Relaxed surfaces of Mo3O16Mn2Mg2Al4 (P63mc)

Miller indices refer to the conventional cell with roughly a = 5.8 Å, c = 19.4 Å. A slab's termination, or an adsorbate's site, needn't be the most stable one. Unless it was free, the lattice is the bulk crystal's, which may come from another functional.

A (0001) slab (8 Al, 4 Mg, 4 Mn, 6 Mo and 32 O atoms, net moment 1 μB), relaxed in r2SCAN with the first 28 atoms held:
54
Lattice="5.7263 0 0 -2.8631 4.9591 0 0 0 33.5749" pbc="T T F"
Mn 0 0 11.817
Mn 0 3.306 12.281
Mg 2.863 1.653 13.061
O -1.317 2.546 13.664
O 1.317 2.546 13.664
O 0 4.827 13.664
O 0 0 13.827
Al 0 1.708 14.781
Al -1.384 4.105 14.781
Al 1.384 4.105 14.781
O 0 3.306 15.696
O 1.387 0.801 15.846
O 4.339 0.801 15.846
O 2.863 3.358 15.846
Al 2.863 1.653 16.414
Mg 0 0 17.161
O 0 1.661 18.315
O 2.863 1.653 18.285
O -1.424 4.128 18.315
O 1.424 4.128 18.315
Mo -1.256 2.581 19.465
Mo 1.256 2.581 19.465
Mo 0 4.757 19.465
O 1.521 0.878 20.602
O 4.205 0.878 20.602
O 2.863 3.202 20.602
O 0 3.306 20.928
Mn 0 0 21.688
Mg 0 0 7.731
O 1.517 0.876 8.318
O 4.209 0.876 8.318
O 2.863 3.207 8.318
O 0 3.306 8.621
Mo 2.863 0.193 9.604
Mo 1.598 2.383 9.604
Mo 4.128 2.383 9.604
O 0 1.727 10.735
O -1.368 4.096 10.735
O 1.368 4.096 10.735
O 2.863 1.653 11.065
Mn 2.863 1.653 22.174
Mg 0 3.306 22.879
O 2.863 0.149 23.461
O 1.561 2.405 23.461
O 4.166 2.405 23.461
O 0 0 23.654
Al 1.45 0.837 24.685
Al 4.276 0.837 24.685
Al 2.863 3.285 24.685
O 2.863 1.653 25.529
O 0 1.623 25.6
O -1.457 4.147 25.6
O 1.457 4.147 25.6
Al 0 3.306 25.858

A (10-10) slab (24 Al, 12 Mg, 12 Mn, 18 Mo and 96 O atoms, net moment 4 μB), relaxed in r2SCAN with the first 80 atoms held:
162
Lattice="5.7263 0 0 0 19.7418 0 0 0 31.1188" pbc="T T F"
O 1.521 1.138 12.202
O 4.205 1.138 12.202
Al 1.479 5.188 12.226
Al 4.247 5.188 12.226
O 1.439 8.722 12.249
O 4.287 8.722 12.249
O 1.387 16.123 12.279
O 4.339 16.123 12.279
O 2.863 4.07 12.948
Mo 2.863 9.872 12.877
Mn 0 2.223 13.08
O 0 4.234 13.08
Mg 0 7.567 13.08
Mn 0 12.094 13.08
O 0 14.104 13.08
Mg 0 17.438 13.08
O 2.863 13.941 13.212
Mo 2.863 0.001 13.282
O 1.387 6.252 13.881
O 4.339 6.252 13.881
Al 1.479 15.058 13.934
Al 4.247 15.058 13.934
O 1.439 18.593 13.911
O 4.287 18.593 13.911
O 1.521 11.008 13.958
O 4.205 11.008 13.958
O 2.863 1.463 14.733
Mg 2.863 3.467 14.733
Al 2.863 6.82 14.733
O 0 8.722 14.741
O 2.863 8.692 14.733
Mn 2.863 12.558 14.733
O 2.863 15.974 14.733
O 0 16.123 14.681
O 0 1.138 14.836
Al 0 5.188 14.788
Mo 1.607 0.001 15.458
Mo 4.119 0.001 15.458
O 1.546 13.941 15.493
O 4.18 13.941 15.493
O 1.317 4.07 15.626
O 4.409 4.07 15.626
Mo 1.256 9.872 15.661
Mo 4.47 9.872 15.661
O 2.863 11.008 16.282
Al 2.863 15.058 16.331
Mn 0 2.687 16.386
O 0 6.103 16.386
O 2.863 6.252 16.437
O 0 11.334 16.386
Mg 0 13.338 16.386
Al 0 16.691 16.386
O 0 18.563 16.386
O 2.863 18.593 16.377
O 1.342 1.138 17.161
O 4.384 1.138 17.161
Al 1.384 5.188 17.185
Al 4.343 5.188 17.185
O 1.424 8.722 17.208
O 4.302 8.722 17.208
O 1.476 16.123 17.238
O 4.25 16.123 17.238
Mo 0 9.872 17.836
O 0 4.07 17.907
Mn 2.863 2.223 18.039
O 2.863 4.234 18.039
Mg 2.863 7.567 18.039
Mn 2.863 12.094 18.039
O 2.863 14.104 18.039
Mg 2.863 17.438 18.039
Mo 0 0.001 18.241
O 0 13.941 18.171
O 1.476 6.252 18.84
O 4.25 6.252 18.84
O 1.342 11.008 18.917
O 4.384 11.008 18.917
Al 1.384 15.058 18.893
Al 4.343 15.058 18.893
O 1.424 18.593 18.87
O 4.302 18.593 18.87
O 1.419 8.815 7.231
O 4.308 8.815 7.231
Mo 0 9.52 7.955
Mg 2.863 7.649 8.16
O 0 14.144 8.186
O 2.863 14.134 8.249
Mn 2.863 12.219 8.351
O 1.529 6.354 8.981
O 4.198 6.354 8.981
O 1.341 10.993 8.966
O 4.385 10.993 8.966
Al 1.416 14.973 9.1
Al 4.31 14.973 9.1
Mn 0 12.57 9.49
O 0 1.457 9.683
O 2.863 0.993 9.797
Mg 0 3.365 9.799
Al 0 6.757 9.774
O 0 8.686 9.779
O 2.863 8.762 9.796
O 0 15.98 9.8
O 2.863 16.074 9.756
Al 2.863 5.476 9.907
O 1.558 4.167 10.528
O 4.169 4.167 10.528
Mo 1.211 0.083 10.575
Mo 4.515 0.083 10.575
O 1.278 13.855 10.566
O 4.448 13.855 10.566
Mo 1.602 9.915 10.707
Mo 4.125 9.915 10.707
Mn 2.863 2.688 11.178
O 0 10.998 11.338
O 0 18.51 11.326
O 2.863 11.354 11.447
Mg 2.863 13.342 11.446
Al 0 15.041 11.404
Al 2.863 16.718 11.422
O 0 6.24 11.493
O 2.863 6.165 11.534
O 2.863 18.563 11.454
O 0 16.036 19.585
O 2.863 16.111 19.626
O 0 1.483 19.671
Mg 0 3.471 19.673
Al 2.863 5.17 19.714
Al 0 6.847 19.697
O 0 8.692 19.665
O 2.863 1.127 19.781
O 2.863 8.639 19.793
Mn 0 12.559 19.941
Mo 1.261 0.044 20.412
Mo 4.465 0.044 20.412
Mo 1.652 9.954 20.544
Mo 4.075 9.954 20.544
O 1.585 3.984 20.552
O 4.142 3.984 20.552
O 1.306 14.038 20.591
O 4.421 14.038 20.591
Al 0 15.347 21.212
O 2.863 6.11 21.319
O 0 10.864 21.321
Mg 2.863 13.236 21.32
Al 2.863 16.628 21.345
O 0 18.633 21.322
O 2.863 18.557 21.339
O 0 6.203 21.363
O 2.863 11.328 21.435
Mn 2.863 2.699 21.628
Al 1.447 5.102 22.018
Al 4.279 5.102 22.018
O 1.334 16.224 22.138
O 4.392 16.224 22.138
O 1.522 1.122 22.153
O 4.204 1.122 22.153
Mn 0 2.348 22.768
O 0 4.263 22.87
O 2.863 4.273 22.933
Mg 0 17.52 22.959
Mo 2.863 19.391 23.164
O 1.445 18.686 23.888
O 4.282 18.686 23.888

A (0001) slab (8 Al, 4 Mg, 4 Mn, 6 Mo and 32 O atoms, net moment 0.6 μB), relaxed in r2SCAN with the first 28 atoms held:
54
Lattice="5.7263 0 0 -2.8631 4.9591 0 0 0 33.8576" pbc="T T F"
Mg 0 0 12.17
O 1.439 0.831 13.324
O 4.287 0.831 13.324
O 0 3.306 13.294
O 2.863 3.298 13.324
Mo 2.863 0.203 14.474
Mo 1.607 2.378 14.474
Mo 4.119 2.378 14.474
O 0 1.757 15.611
O -1.342 4.081 15.611
O 1.342 4.081 15.611
O 2.863 1.653 15.937
Mn 0 0 16.697
Mn 0 3.306 17.161
Mg 2.863 1.653 17.941
O -1.317 2.546 18.544
O 1.317 2.546 18.544
O 0 4.827 18.544
O 0 0 18.707
Al 0 1.708 19.661
Al -1.384 4.105 19.661
Al 1.384 4.105 19.661
O 0 3.306 20.576
O 1.387 0.801 20.725
O 4.339 0.801 20.725
O 2.863 3.358 20.725
Al 2.863 1.653 21.294
Mg 0 0 22.041
Mn 2.863 1.653 7.313
Mg 0 3.306 8.155
O 2.863 0.144 8.588
O 1.556 2.408 8.588
O 4.17 2.408 8.588
O 0 0 8.916
Al 1.441 0.832 9.748
Al 4.285 0.832 9.748
Al 2.863 3.295 9.748
O 2.863 1.653 10.611
O 0 1.625 10.856
O -1.456 4.147 10.856
O 1.456 4.147 10.856
Al 0 3.306 11.442
O 2.863 1.653 23.138
O 0 1.663 23.175
O -1.423 4.127 23.175
O 1.423 4.127 23.175
Mo -1.257 2.581 24.336
Mo 1.257 2.581 24.336
Mo 0 4.757 24.336
O 1.524 0.88 25.402
O 4.203 0.88 25.402
O 2.863 3.2 25.402
O 0 3.306 25.775
Mn 0 0 26.129

A (10-12) slab (24 Al, 12 Mg, 12 Mn, 18 Mo and 96 O atoms, net moment 1.5 μB), relaxed in r2SCAN with the first 81 atoms held:
162
Lattice="5.7263 0 0 0 22.0932 0 0 0 29.336" pbc="T T F"
Al 2.863 11.996 11.555
O 0 4.798 11.7
O 2.863 4.821 11.721
Mn 2.863 8.581 11.751
Mn 0 19.627 11.751
O 2.863 1.743 12.015
O 1.342 7.216 12.048
O 4.384 7.216 12.048
O 0 1.853 12.128
Al 1.479 0.566 12.318
Al 4.247 0.566 12.318
Al 0 13.431 12.337
O 2.863 21.337 12.462
O 0 10.172 12.698
O 2.863 10.377 12.653
O 0 21.424 12.653
O 1.476 12.54 12.844
O 4.25 12.54 12.844
O 0 17.869 12.833
Mo 1.607 16.574 12.878
Mo 4.119 16.574 12.878
O 2.863 18.206 12.887
Mo 1.607 5.436 13.059
Mo 4.119 5.436 13.059
O 0 15.103 13.177
O 2.863 15.133 13.183
Mn 0 8.253 13.436
Al 1.384 10.846 13.845
Al 4.343 10.846 13.845
Mg 2.863 19.997 13.786
O 1.439 3.714 13.926
O 4.287 3.714 13.926
Mg 0 2.309 14.15
O 0 6.173 14.125
Mg 2.863 13.356 14.15
O 1.387 0.774 14.275
O 4.339 0.774 14.275
O 2.863 6.418 14.364
Al 0 21.509 14.608
O 1.317 9.148 14.736
O 4.409 9.148 14.736
O 1.342 16.825 14.91
O 4.384 16.825 14.91
Mn 0 18.558 14.913
O 1.317 20.135 14.855
O 4.409 20.135 14.855
Mo 2.863 4.459 15.003
O 0 11.305 14.969
O 2.863 11.461 14.99
Al 2.863 0.9 15.292
Mg 2.863 8.208 15.263
O 1.424 14.014 15.41
O 4.302 14.014 15.41
Mo 0 15.324 15.365
Al 0 9.77 15.986
O 2.863 2.572 16.132
O 0 2.595 16.153
Mn 0 6.354 16.182
Mn 2.863 17.401 16.182
O 0 21.61 16.447
O 1.521 4.99 16.479
O 4.205 4.99 16.479
O 2.863 21.72 16.559
Al 1.384 20.433 16.75
Al 4.343 20.433 16.75
Al 2.863 11.204 16.769
O 0 19.111 16.893
O 2.863 7.945 17.129
O 0 8.151 17.085
O 2.863 19.197 17.085
O 1.387 10.314 17.275
O 4.339 10.314 17.275
Mo 1.256 14.347 17.309
Mo 4.47 14.347 17.309
O 2.863 15.642 17.264
O 0 15.98 17.318
Mo 1.256 3.21 17.49
Mo 4.47 3.21 17.49
O 0 12.907 17.615
O 2.863 12.876 17.609
Mn 2.863 6.027 17.867
O 0 7.068 7.287
Mn 0 10.818 7.531
O 1.407 9.473 7.703
O 4.32 9.473 7.703
O 2.863 12.502 8.206
O 0 12.653 8.325
Mo 1.235 7.754 8.588
Mo 4.491 7.754 8.588
Mn 2.863 10.437 8.715
O 1.425 5.91 9.418
O 4.301 5.91 9.418
Al 1.5 12.819 9.381
Al 4.226 12.819 9.381
Mg 0 1.125 9.585
O 2.863 8.36 9.723
Mg 2.863 4.539 9.764
O 1.434 2.881 9.867
O 4.292 2.881 9.867
O 0 8.625 9.975
Mg 0 15.537 10.213
O 1.567 0.314 10.277
O 4.159 0.314 10.277
Al 2.863 1.705 10.283
O 1.567 11.296 10.317
O 4.16 11.296 10.317
Mn 2.863 20.758 10.428
Mo 0 6.657 10.514
O 2.863 13.519 10.459
O 0 13.685 10.552
O 1.551 19.132 10.583
O 4.175 19.132 10.583
Mg 0 10.372 10.841
Al 0 3.231 10.934
O 1.513 16.369 10.868
O 4.214 16.369 10.868
Mo 2.863 17.797 10.994
Al 1.472 8.61 18.226
Al 4.254 8.61 18.226
Mg 0 17.749 18.17
O 1.516 1.459 18.394
O 4.21 1.459 18.394
Mg 2.863 0.04 18.535
O 2.863 3.953 18.452
Mg 0 11.093 18.549
O 1.498 20.617 18.701
O 4.228 20.617 18.701
O 0 4.061 18.907
O 1.589 6.812 19.022
O 4.138 6.812 19.022
Al 2.863 19.27 18.979
O 1.598 17.829 19.132
O 4.128 17.829 19.132
O 2.863 9.112 19.329
O 0 9.168 19.344
Mo 0 2.014 19.356
O 1.499 14.573 19.377
O 4.227 14.573 19.377
Mn 2.863 16.252 19.4
Al 0 20.795 19.743
O 1.451 11.682 19.799
O 4.275 11.682 19.799
Mo 2.863 13.097 19.819
Mg 0 6.541 20.161
O 0 0.353 20.348
Al 2.863 7.748 20.451
O 0 19.377 20.828
Mn 0 15.09 20.868
Al 1.416 18.115 20.939
Al 4.311 18.115 20.939
O 2.863 19.284 20.852
Al 0 8.949 21.171
O 2.863 16.847 21.211
O 1.33 7.796 21.35
O 4.396 7.796 21.35
O 0 16.99 21.366
Mo 1.56 12.021 21.618
Mo 4.167 12.021 21.618
O 0 10.619 21.848
O 2.863 13.596 21.788
O 0 13.243 21.936
O 2.863 10.797 22.317

A (10-13) slab (24 Al, 12 Mg, 12 Mn, 18 Mo and 96 O atoms, net moment 4.9 μB), relaxed in r2SCAN with the first 60 atoms held:
162
Lattice="5.7263 0 0 2.8631 24.7199 0 0 0 27.5839" pbc="T T F"
O 2.863 11.762 11.648
O 5.726 11.912 11.696
O 1.342 5.278 12.001
O 4.384 5.278 12.001
Mn 2.863 6.674 11.953
Mg 5.726 20.525 12.042
Al 2.863 10.07 12.373
O 4.287 14.348 12.567
O 7.165 14.348 12.567
O 4.205 17.203 12.579
O 7.248 17.203 12.579
Mo 1.607 3.346 12.677
Mo 4.119 3.346 12.677
Mo 2.863 15.645 12.758
Mn 2.863 18.907 12.893
O 4.25 23.262 13.037
O 7.202 23.262 13.037
O 4.18 20.469 13.118
O 7.272 20.469 13.118
Al 2.863 21.866 13.121
Mg 5.726 0.074 13.189
O 1.439 1.496 13.221
O 4.287 1.496 13.221
O 5.726 8.069 13.171
O 2.863 8.28 13.163
Al 5.726 11.34 13.4
Mn 5.726 6.05 13.553
O 1.476 10.373 13.738
O 4.25 10.373 13.738
O 5.726 3.88 13.857
Mn 5.726 17.542 13.933
O 2.863 4.078 14.136
Al 5.726 23.203 14.06
Mo 2.863 2.036 14.414
Al 1.384 8.527 14.419
Al 4.343 8.527 14.419
O 5.726 12.835 14.526
O 2.863 12.864 14.537
Mo 4.119 14.335 14.495
Mo 7.333 14.335 14.495
O 5.726 15.617 14.683
O 2.863 15.94 14.796
O 2.863 19.096 14.939
O 2.863 21.635 14.948
O 1.317 6.697 14.992
O 4.409 6.697 14.992
Al 4.247 20.423 15.035
Al 7.206 20.423 15.035
O 5.726 19.147 15.143
O 5.726 21.723 15.079
Mg 2.863 10.942 15.169
O 2.863 24.716 15.211
O 5.726 24.697 15.186
Mg 2.863 5.678 15.342
O 5.726 8.777 15.608
O 2.863 8.927 15.657
Mn 5.726 3.689 15.914
O 1.521 2.294 15.962
O 4.205 2.294 15.962
Mg 2.863 17.54 16.002
O 5.726 6.307 7.324
Mn 5.726 9.68 8.128
O 1.516 8.463 8.403
O 4.21 8.463 8.403
O 4.335 17.573 8.581
O 7.118 17.573 8.58
Mg 2.864 24.348 8.632
O 4.503 20.492 8.719
O 6.95 20.493 8.718
Mo 1.249 6.506 8.773
Mo 4.477 6.507 8.773
Mo 5.726 18.833 8.902
Mn 5.727 21.896 8.865
O 4.486 23.43 9.022
O 6.968 23.431 9.023
O 1.443 1.365 9.117
O 4.282 1.366 9.117
O 1.451 4.554 9.15
O 4.276 4.554 9.15
O 2.863 10.867 9.203
Mg 2.864 3.095 9.268
Al 2.863 0.163 9.363
O 5.726 11.087 9.354
Mn 2.863 9.108 9.598
Mn 2.863 20.55 9.831
O 4.293 13.329 9.89
O 7.159 13.329 9.89
O 2.863 7.024 9.983
Al 2.863 14.171 10.021
Al 5.726 1.571 10.201
O 5.726 7.075 10.302
Mo 5.726 5.061 10.409
Al 1.446 11.551 10.39
Al 4.28 11.551 10.39
O 5.727 15.909 10.478
Mo 4.472 17.391 10.501
Mo 6.981 17.391 10.501
O 2.864 15.872 10.558
O 2.863 18.673 10.753
O 5.727 18.968 10.902
O 1.64 9.584 10.984
O 4.087 9.584 10.984
O 5.726 22.079 10.956
O 2.863 24.661 11.005
Mg 5.726 13.918 11.107
Al 4.349 23.326 11.141
Al 7.104 23.326 11.141
O 5.726 24.547 11.08
O 2.863 2.943 11.236
O 5.726 2.994 11.229
O 2.863 22.148 11.173
Mg 5.726 8.71 11.38
Al 5.726 7.079 16.302
O 1.419 11.28 16.515
O 4.307 11.28 16.515
O 4.359 14.186 16.577
O 7.093 14.186 16.576
Mo 1.265 0.347 16.672
Mo 4.462 0.347 16.672
Mo 5.726 12.664 16.77
Mn 5.726 15.829 16.941
O 4.462 17.446 16.945
O 6.99 17.446 16.945
Al 5.726 18.877 17.026
O 4.358 20.262 16.985
O 7.095 20.262 16.985
O 5.726 5.3 17.083
Mg 5.726 21.768 17.102
O 2.863 5.075 17.197
Al 2.863 8.419 17.341
O 4.399 23.203 17.269
O 7.053 23.203 17.269
Mn 2.863 3.023 17.56
O 1.396 7.464 17.662
O 4.33 7.464 17.662
O 2.863 0.936 17.765
Al 2.863 20.231 18.038
Mn 2.863 14.492 18.11
O 5.726 0.968 18.226
Mo 2.863 23.544 18.316
Al 1.425 5.637 18.417
Al 4.301 5.637 18.417
O 2.863 9.874 18.403
Mo 1.342 11.335 18.372
Mo 4.384 11.335 18.372
O 5.726 12.838 18.794
Al 4.29 17.414 18.779
Al 7.163 17.413 18.779
O 2.863 12.507 18.894
O 5.726 16.143 18.861
O 5.726 18.606 18.876
O 2.863 18.672 18.887
O 2.863 21.743 18.94
Mg 5.726 8.012 18.991
O 5.726 10.019 19.016
O 2.863 16.236 18.99
O 1.521 3.719 19.112
O 4.206 3.719 19.112
Mg 5.726 2.636 19.225
O 5.726 6.135 19.456
O 2.863 5.892 19.588
Al 2.863 4.231 20.207
